Crystal record: SrCaPd2Ga (C2)

This crystal was modelled from Sr2Pd2Ga (Fdd2; itself a constructed crystal) by making a 1 + 1 superlattice of Sr and Ca (001) planes (on the ordered crystal's own axes).

Method
The geometry is from r2SCAN (our DFT code, 500 eV cutoff) under symmetry constraints. Single-point runs followed with the hybrid HSE06 (our DFT code). Values from PBEsol (our DFT code) and the machine-learned potential PET-OMat-S follow a separate relaxation.

Computing times, on virtual CPUs of a shared AMD EPYC server
Method | k-points | One run
r2SCAN (our DFT code) | 7×7×7 | 2.9 min on 2 CPUs
r2SCAN (VASP) | 7×7×7 | not given
PBEsol (our DFT code) | 7×7×7 | 3.2 min on 1 CPU
r2SCAN+D3(BJ) (our DFT code) | 7×7×7 | 2.1 min on 2 CPUs
HSE06 (our DFT code) | 7×7×7 | 90 s on 16 CPUs
HSEsol (our DFT code) | 7×7×7 | 88 s on 16 CPUs
PET-OMat-S | n/a | under 1 s on 1 CPU
One run is the wall time to compute the 10-atom cell from scratch, at fixed geometry with those k-points, plus any analysis of its bands, orbitals and charges, which differs between methods.

HSE06 tends to make a metal's bands too wide and its moments too large, so a GGA is often nearer to measurement. The density of states is a broadened average over interpolated bands, and can be 20% or more from the value at the Fermi level itself.

Structure
data_SrCaPd2Ga
_symmetry_space_group_name_H-M 'C2'
_symmetry_Int_Tables_number 5
_cell_length_a 10.13
_cell_length_b 5.798
_cell_length_c 9.305
_cell_angle_alpha 90
_cell_angle_beta 122.72
_cell_angle_gamma 90
loop_
_atom_site_label
_atom_site_fract_x
_atom_site_fract_y
_atom_site_fract_z
Ga1 0 0.7249 0
Ga2 0 0.9809 0.5
Ca1 0.2867 0.0036 0.4078
Sr1 0.383 0.7447 0.1022
Pd1 0.2161 0.5061 0.2638
Pd2 0.4653 0.2485 0.2515

Stability
At 0 K, PET-OMat-S finds no imaginary vibration in a supercell of 80 atoms.

Properties
Formation energy (eV/atom): r2SCAN gives −0.746, PBEsol gives −0.704, PET-OMat-S gives −0.717
Volume per atom (Å³): r2SCAN gives 22.99, PBEsol gives 22.35, PET-OMat-S gives 23.52
Bulk modulus (GPa): PET-OMat-S gives 51
Density of states within 0.4 eV of E_F (states/eV per atom): r2SCAN gives 0.45, HSE06 gives 0.39, PBEsol gives 0.47

It has no band gap in r2SCAN. It has none in HSE06 or HSEsol either.